Relaxed surfaces of SrIr2P2 (P3221)

Miller indices refer to the conventional cell with roughly a = 6.7 Å, c = 7.1 Å. A slab's termination, or an adsorbate's site, needn't be the most stable one. Unless it was free, the lattice is the bulk crystal's, which may come from another functional.

A (10-10) slab (12 Ir, 12 P and 6 Sr atoms), relaxed in r2SCAN with the first 12 atoms held:
30
Lattice="6.7294 0 0 0 7.1093 0 0 0 26.3376" pbc="T T F"
Ir 2.494 2.37 11.551
Sr 6.054 2.37 11.551
Ir 6.663 5.924 11.551
Ir 3.8 0 12.304
P 1.496 0.3 12.269
P 4.921 5.039 12.81
P 3.677 2.07 13.528
Sr 2.02 4.74 13.88
Ir 1.715 1.185 14.407
Ir 5.08 3.555 14.522
Sr 5.385 0 15.049
P 0.312 2.669 15.401
P 0.187 2.259 7.726
Sr 5.392 4.834 8.019
Ir 5.16 1.297 8.727
Ir 1.662 3.482 8.815
Sr 1.934 0.071 9.147
P 3.654 2.701 9.56
P 4.915 6.817 10.28
P 1.509 4.462 10.819
Ir 3.823 4.753 10.76
P 1.546 6.807 16.104
Ir 0.377 4.71 16.58
P 4.768 4.406 16.7
Ir 5.659 2.276 17.181
Ir 3.181 5.917 17.391
Sr 2.377 2.37 17.775
Ir 0.264 7.09 17.945
P 4.776 0.354 18.073
P 1.317 5.185 18.658

A (10-12) slab (24 Ir, 24 P and 12 Sr atoms), relaxed in r2SCAN:
60
Lattice="6.7294 0 0 0 13.6528 0 0 0 27.7867" pbc="T T F"
P 1.537 11.76 7.749
Ir 3.7 11.891 8.063
P 0.374 6.652 8.598
Ir 5.414 8.141 9.131
Sr 1.876 0.785 9.151
P 4.915 10.296 9.185
P 4.9 13.4 9.324
Sr 2.737 4.827 9.351
Sr 2.071 9.131 9.395
Ir 6.644 11.866 9.357
Ir 5.884 4.912 9.493
Ir 4.976 1.94 9.894
P 0.184 3.08 10.167
P 4.884 6.648 10.693
Ir 3.83 11.78 10.741
Ir 0.504 6.82 11.008
P 1.494 11.911 10.995
P 3.592 1.827 11.598
Ir 1.631 2.988 11.948
Sr 5.431 9.44 12.12
Sr 6.011 0.007 12.328
P 1.582 5.244 12.297
Ir 3.32 6.802 12.332
Ir 2.437 13.625 12.373
P 1.575 8.323 12.477
Sr 5.365 4.219 12.603
Ir 1.705 10.546 12.869
P 3.676 11.779 13.114
P 1.511 1.618 13.818
Ir 0.46 6.748 13.809
Ir 3.825 1.851 13.978
P 4.875 6.98 13.969
P 0.312 10.472 14.673
Ir 5.07 11.705 14.918
Sr 2.001 4.38 15.184
P 4.94 0.275 15.309
Ir 5.802 8.626 15.414
Ir 6.684 1.796 15.455
P 4.947 3.354 15.49
Sr 2.647 8.591 15.459
Sr 2.066 12.812 15.667
Ir 4.995 5.611 15.839
P 0.227 6.772 16.189
Ir 3.869 1.779 16.779
P 4.859 10.34 16.792
Ir 0.465 10.471 17.045
P 1.52 1.951 17.093
P 3.548 5.518 17.619
Ir 1.612 6.659 17.893
Ir 2.519 3.687 18.293
Sr 6.102 3.771 18.436
Ir 3.279 10.385 18.429
Sr 5.436 13.12 18.392
P 1.536 8.851 18.463
Sr 5.241 7.813 18.636
P 1.55 11.956 18.602
Ir 2.049 0.458 18.656
P 3.739 1.947 19.189
Ir 0.335 10.36 19.724
P 4.902 10.492 20.038

A (20-21) slab (48 Ir, 48 P and 24 Sr atoms), relaxed in r2SCAN with the first 54 atoms held:
120
Lattice="13.4589 0 0 3.3647 15.3666 0 0 0 26.1849" pbc="T T F"
Ir 5.08 6.591 11.242
Ir 11.81 6.591 11.242
P 8.286 10.763 11.226
P 15.015 10.763 11.226
Sr 2.02 5.251 11.387
Sr 8.749 5.251 11.387
Ir 7.165 12.871 11.543
Ir 13.894 12.871 11.543
P 4.861 13.161 11.624
P 11.59 13.161 11.624
Ir 5.859 15.349 11.744
Sr 9.419 15.349 11.744
Ir 12.589 15.349 11.744
Sr 16.148 15.349 11.744
P 1.496 2.17 11.865
P 8.226 2.17 11.865
Ir 3.8 2.461 11.946
Ir 10.529 2.461 11.946
Sr 5.385 10.08 12.102
Sr 12.114 10.08 12.102
Ir 8.445 8.74 12.247
Ir 15.174 8.74 12.247
P 4.921 4.568 12.263
P 11.65 4.568 12.263
P 3.677 7.588 12.725
P 10.407 7.588 12.725
Ir 6.663 3.272 13.092
Ir 13.393 3.272 13.092
P 7.042 14.322 13.46
P 13.771 14.322 13.46
P 4.921 1.975 13.922
P 11.65 1.975 13.922
Ir 5.08 13.169 13.938
Ir 11.81 13.169 13.938
Sr 8.749 11.829 14.083
Sr 15.479 11.829 14.083
Ir 3.8 4.082 14.239
Ir 10.529 4.082 14.239
P 1.496 4.373 14.32
P 8.226 4.373 14.32
Ir 2.494 6.561 14.441
Sr 6.054 6.561 14.441
Ir 9.224 6.561 14.441
Sr 12.784 6.561 14.441
P 8.226 8.748 14.561
P 14.955 8.748 14.561
Ir 3.8 9.039 14.642
Ir 10.529 9.039 14.642
Sr 2.02 1.292 14.798
Sr 8.749 1.292 14.798
Ir 8.445 15.319 14.943
Ir 15.174 15.319 14.943
P 4.921 11.146 14.959
P 11.65 11.146 14.959
P 13.593 1.23 8.241
P 6.888 1.233 8.315
Ir 2.92 5.9 8.296
P 1.393 4.282 8.547
P 8.17 4.4 8.593
P 4.845 6.843 8.632
Sr 5.276 14.111 8.64
Sr 12.016 14.115 8.645
Ir 5.106 0.05 8.815
Ir 11.818 0.059 8.808
P 11.567 6.77 8.844
Sr 9.16 8.773 8.848
Sr 2.369 8.862 8.767
Sr 5.014 3.667 9.049
Sr 11.769 3.664 9.069
Ir 6.984 6.174 9.102
Ir 13.786 6.191 9.094
P 4.849 10.928 9.113
P 11.565 10.926 9.109
Ir 5.767 8.835 9.256
Ir 12.482 8.844 9.301
Ir 7.078 11.248 9.356
Ir 13.793 11.258 9.356
P 8.227 13.295 9.464
P 14.964 13.305 9.471
Ir 1.645 2.23 9.579
Ir 8.388 2.326 9.569
P 3.593 1.063 10.04
P 10.305 1.072 10.034
Ir 3.258 12.077 10.381
Ir 9.986 12.073 10.384
P 7.029 7.761 10.796
P 13.772 7.754 10.805
P 10.393 14.149 15.388
P 3.679 14.156 15.383
Ir 6.621 9.836 15.804
Ir 13.352 9.835 15.8
P 3.594 5.48 16.144
P 10.304 5.472 16.152
Ir 8.385 4.22 16.619
Ir 1.647 4.313 16.605
P 4.863 8.614 16.722
P 11.599 8.607 16.714
Ir 3.695 10.655 16.827
Ir 10.447 10.658 16.83
Ir 9.132 13.072 16.928
Ir 15.848 13.069 16.888
Ir 0.327 0.352 17.094
Ir 6.984 0.368 17.081
Sr 5.014 2.875 17.137
Sr 11.77 2.88 17.114
P 8.216 10.979 17.075
P 14.927 10.987 17.072
Sr 12.526 13.135 17.337
P 14.93 15.143 17.34
Ir 5.106 6.492 17.372
Ir 11.818 6.486 17.376
Sr 5.734 13.047 17.417
Sr 1.909 7.797 17.543
Sr 8.651 7.797 17.541
P 8.168 2.143 17.587
P 1.396 2.262 17.639
P 8.213 15.063 17.557
Ir 2.923 0.642 17.884
P 6.889 5.311 17.872
P 13.59 5.312 17.944

A (10-11) slab (36 Ir, 36 P and 18 Sr atoms), relaxed in r2SCAN with the first 32 atoms held:
90
Lattice="9.7891 0 0 -4.6261 12.6388 0 0 0 28.9211" pbc="T T F"
Ir 0.81 0.367 12.207
Ir -1.503 6.686 12.207
P 8.608 1.494 12.62
P 6.295 7.813 12.62
Ir 6.565 0.576 13.002
Ir 4.252 6.896 13.002
P 3.76 4.627 13.121
P 1.447 10.946 13.121
Sr 6.756 3.905 13.257
Sr 4.443 10.224 13.257
Ir 0.238 3.207 13.541
Ir -2.075 9.526 13.541
P -0.315 5.458 13.704
P -2.628 11.777 13.704
Sr 3.182 1.884 14.461
Ir 1.959 5.227 14.461
Sr 0.869 8.203 14.461
Ir -0.354 11.546 14.461
P 5.86 0.552 15.218
P 3.547 6.871 15.218
Ir 4.577 4.795 15.38
Ir 2.264 11.114 15.38
Sr 8.938 1.12 15.664
Sr 6.625 7.44 15.664
P 0.971 3.606 15.8
P -1.342 9.925 15.8
Ir -0.87 5.021 15.919
Ir -3.183 11.34 15.919
P 6.767 4.403 16.301
P 4.454 10.722 16.301
Ir 5.973 2.257 16.714
Ir 3.66 8.576 16.714
P 1.308 6.144 8.061
Ir 0.921 11.554 8.054
P -1.189 12.315 8.129
Sr -0.702 8.67 8.515
Sr 1.694 2.246 8.62
P 8.454 2.894 8.639
P 6.013 9.056 8.655
Ir -2.987 11.22 8.74
Ir -0.421 4.995 8.826
P 4.454 3.483 9.062
Ir 4.774 1.218 9.186
Ir 2.242 7.751 9.225
P 2.041 10.051 9.167
Sr 5.277 6.343 9.742
Sr 7.853 0.166 9.75
Ir 6.598 3.365 9.979
Ir 4.224 9.696 10.002
P -1.645 4.976 10.719
P -3.972 11.287 10.738
Ir -0.546 2.901 10.889
Ir -2.911 9.198 10.88
Sr 1.456 5.576 11.214
Sr -0.863 11.854 11.168
P 5.599 1.739 11.304
P 3.27 8.052 11.333
Ir 3.791 3.181 11.356
Ir 1.466 9.472 11.399
P 1.64 2.509 11.767
P -0.706 8.826 11.757
P 3.965 3.37 17.157
P 1.662 9.688 17.166
Ir -0.415 8.772 17.517
P 1.446 0.227 17.6
Ir 1.887 2.493 17.57
P -0.881 6.517 17.615
Sr 2.129 5.823 17.73
Sr -0.165 12.111 17.752
Ir 5.409 5.064 18.038
Ir 3.082 11.408 18.037
P 7.21 1.068 18.182
P 4.874 7.35 18.203
Ir 9.425 0.841 18.921
Ir 7.115 7.141 18.931
Sr 5.935 10.188 19.101
Sr -1.344 3.933 19.238
Ir 2.392 0.361 19.724
Ir 0.106 6.95 19.718
P -1.228 8.819 19.765
P 1.191 2.315 19.86
Ir 4.009 6.583 20.121
Ir 6.45 0.396 20.169
Sr 4.117 3.12 20.305
P 6.069 5.534 20.268
P 3.799 11.884 20.276
Sr 1.745 9.585 20.408
P 4.382 0.027 20.806
P 1.927 6.408 20.823
Ir -1.349 10.713 20.846
